Relaxed structures: CrAs2

One point defect at a time was put into CrAs2: Cr vacancy; As vacancy; H interstitial. The perfect cell has 36 atoms. Its lattice was held, and the atoms relaxed.

CrAs2 (Pnn2), spin-polarized, relaxed in PBEsol:
{"group": "Pnn2", "cell": {"a": 5.383, "b": 6.253, "c": 2.982}, "sites": [["As", "4c", 0.1735, 0.63, 0.9988], ["Cr", "2a", 0, 0, 0.0024]]}

A neutral Cr vacancy in CrAs2 (Pnn2), 36-atom cell, spin-polarized, relaxed in PBEsol:
35
Lattice="-5.3835 -6.2529 0 5.3835 -6.2529 0 -5.3835 0 8.9467" pbc="T T T"
As 0.933 -10.139 0.013
As -0.933 -2.367 0.013
As -3.66 -7.056 1.338
As 3.66 -5.45 1.338
Cr -2.692 -9.379 1.466
As 1.76 -7.067 1.481
As -1.76 -5.439 1.481
Cr -2.692 -3.126 1.488
Cr -5.383 -6.253 2.912
As -0.937 -8.564 2.979
Cr 0 -6.253 2.98
As -4.45 -3.938 2.983
As 0.937 -3.941 2.979
As -0.933 -2.315 2.983
Cr -2.692 -9.379 4.464
As -3.619 -7.062 4.464
As 1.762 -7.068 4.494
As -7.148 -5.444 4.464
As -1.762 -5.437 4.494
Cr -2.692 -3.126 4.482
Cr -5.383 -6.253 5.95
As -4.452 -10.194 5.978
As -6.317 -8.56 5.967
As -0.932 -8.564 5.978
Cr 0 -6.253 6.013
As -4.45 -3.945 5.967
Cr -2.692 -3.126 7.449
Cr -2.692 -9.379 7.467
As -3.613 -7.056 7.474
As -7.154 -5.449 7.474
As -9.048 -7.069 7.61
As -1.719 -5.436 7.61
As -6.333 -8.547 8.941
Cr -5.383 -6.253 8.933
As -4.434 -3.958 8.941

A neutral As vacancy in CrAs2 (Pnn2), 36-atom cell, spin-polarized, relaxed in PBEsol:
35
Lattice="-5.3835 -6.2529 0 5.3835 -6.2529 0 -5.3835 0 8.9467" pbc="T T T"
As -1.07 -8.439 0.006
Cr -0.004 -6.291 0.003
As 0.974 -3.976 0.005
As -0.82 -2.26 0.014
Cr -2.741 -3.129 1.257
Cr -2.631 -9.388 1.457
As -3.606 -7.08 1.515
As 1.747 -7.066 1.492
As 3.629 -5.456 1.492
As -1.765 -5.426 1.477
As -4.445 -3.943 2.839
As -0.944 -2.323 2.94
As -0.925 -8.567 2.999
Cr -5.388 -6.249 2.971
Cr -0.003 -6.243 2.975
As 0.954 -3.937 2.967
Cr -2.704 -3.137 4.426
Cr -2.709 -9.391 4.498
As -3.633 -7.071 4.485
As 1.755 -7.069 4.466
As -7.141 -5.438 4.482
As -1.757 -5.439 4.475
As -4.453 -3.949 5.942
As -6.316 -8.583 5.96
As -0.952 -8.576 6.02
Cr -5.395 -6.257 5.969
Cr 0.004 -6.252 5.966
As -4.449 -10.195 6.12
As -8.991 -7.075 7.439
Cr -2.7 -3.139 7.426
As -3.636 -7.08 7.476
As -7.143 -5.433 7.499
As -1.751 -5.449 7.456
Cr -2.743 -9.398 7.694
Cr -10.704 -6.207 8.937

A neutral H interstitial in CrAs2 (Pnn2), 36-atom cell, spin-polarized, relaxed in PBEsol:
37
Lattice="-5.3835 -6.2529 0 5.3835 -6.2529 0 -5.3835 0 8.9467" pbc="T T T"
Cr 0.002 -12.432 0.036
As 0.843 -10.1 0.042
As -1.001 -8.482 0.047
Cr -0.012 -6.215 0.04
As 0.904 -3.891 0.048
As -0.931 -2.208 0.038
Cr -2.715 -9.354 1.532
As 1.747 -7.06 1.532
As -3.645 -7.041 1.533
As 3.609 -5.416 1.536
Cr -2.691 -3.119 1.487
As -1.749 -5.45 1.576
As -0.944 -8.55 3.027
Cr -5.394 -6.236 3.011
Cr 0.008 -6.242 3.037
As -4.45 -3.922 3.018
As 0.924 -3.924 3.034
As -0.95 -2.297 3.023
Cr -2.695 -9.367 4.514
As -3.624 -7.055 4.503
As 1.752 -7.05 4.531
As -7.141 -5.423 4.508
As -1.762 -5.417 4.528
Cr -2.703 -3.107 4.498
As -4.443 -10.165 6.026
As -6.329 -8.548 6.005
As -0.958 -8.546 6.018
Cr -5.366 -6.246 5.982
Cr -0.015 -6.228 6.007
As -4.464 -3.92 6.006
As -7.136 -5.441 7.443
Cr -2.689 -9.386 7.55
As -3.627 -7.079 7.507
As -9.028 -7.037 7.496
As -1.777 -5.418 7.499
Cr -2.715 -3.1 7.486
H -7.662 -4.01 8.927
